Relaxed structures from a DFT study of atomic F adsorbed on bare 4H-SiC(11-20)

They can include metastable forms and reference structures, such as a clean host or a free molecule. Learned potentials proposed many of the starting structures, and made any amorphous part.

A slab (C56FSi56, net moment 1 μB), relaxed in r2SCAN+rVV10 with the first 48 atoms held:
113
Lattice="10.6518 0 0 0 10.0683 0 0 0 26" pbc="T T F"
C 5.322 3.176 5
C 10.648 3.176 5
C 0.009 8.21 5
C 5.334 8.21 5
C 3.58 0.685 5.093
C 8.906 0.686 5.093
C 1.751 5.72 5.093
C 7.077 5.72 5.093
Si 0.177 4.915 5.233
Si 5.503 4.915 5.233
Si 5.154 9.95 5.233
Si 10.48 9.95 5.233
Si 3.742 2.418 5.278
Si 9.068 2.418 5.278
Si 1.589 7.452 5.278
Si 6.915 7.453 5.278
Si 2.654 0.008 6.533
Si 7.98 0.009 6.532
C 0.896 0.635 6.545
C 6.222 0.635 6.545
Si 0.884 2.519 6.497
Si 6.21 2.519 6.497
Si 2.677 5.043 6.533
Si 8.003 5.043 6.533
C 4.435 5.669 6.545
C 9.761 5.669 6.545
Si 4.447 7.553 6.497
Si 9.773 7.553 6.497
C 2.646 3.164 6.559
C 7.971 3.164 6.558
C 2.685 8.198 6.559
C 8.011 8.198 6.559
C 3.536 0.614 8.109
C 8.862 0.615 8.109
Si 3.553 2.506 8.117
Si 8.879 2.507 8.117
C 0.009 3.133 8.095
C 5.335 3.133 8.095
Si 0.018 5.021 8.114
Si 5.344 5.021 8.114
C 1.795 5.648 8.109
C 7.121 5.649 8.109
Si 1.778 7.54 8.117
Si 7.104 7.542 8.118
C 5.322 8.167 8.096
C 10.648 8.167 8.095
Si 5.313 10.055 8.114
Si 10.639 10.055 8.114
Si 2.667 -0.001 9.649
Si 7.985 -0.001 9.645
C 0.887 0.616 9.644
C 6.209 0.615 9.648
Si 0.883 2.511 9.645
Si 6.207 2.508 9.645
C 2.659 3.143 9.644
C 7.984 3.143 9.644
Si 2.668 5.028 9.644
Si 7.995 5.027 9.644
C 4.446 5.652 9.646
C 9.771 5.651 9.645
Si 4.446 7.547 9.639
Si 9.774 7.546 9.642
C 2.671 8.179 9.645
C 7.999 8.178 9.643
Si 5.321 0.005 11.205
C 3.541 0.616 11.181
C 8.861 0.612 11.179
Si 3.551 2.506 11.176
Si 8.876 2.503 11.173
C 0.005 3.132 11.193
C 5.334 3.13 11.194
Si 0.017 5.018 11.175
Si 5.346 5.014 11.173
C 7.121 5.647 11.183
C 1.792 5.65 11.178
Si 1.773 7.542 11.17
Si 7.108 7.538 11.167
C 5.334 8.178 11.181
C 10.646 8.169 11.191
Si 10.641 10.06 11.177
C 0.908 0.634 12.74
C 2.638 3.167 12.725
C 7.969 3.159 12.733
C 4.429 5.68 12.741
C 9.762 5.669 12.748
Si 4.428 7.556 12.723
C 2.683 8.204 12.728
C 8.016 8.201 12.723
Si 2.676 0.023 12.77
Si 7.971 0.02 12.761
C 6.208 0.617 12.762
Si 0.881 2.518 12.792
Si 6.205 2.505 12.799
Si 2.672 5.04 12.754
Si 8.008 5.032 12.754
Si 9.781 7.553 12.789
Si 3.706 2.414 14.034
Si 9.069 2.418 14.016
Si 5.49 4.901 14.042
Si 6.975 7.431 14.017
Si 1.585 7.455 14.005
Si 10.491 9.955 14.049
Si 0.18 4.914 14.061
C 5.393 8.281 14.15
C 3.58 0.684 14.204
C 8.924 0.688 14.181
C 1.753 5.724 14.195
C 7.065 5.707 14.193
Si 5.263 0.044 14.327
C 5.296 3.18 14.269
C 10.649 3.179 14.291
C 0.007 8.212 14.283
F 6.037 0.447 15.657
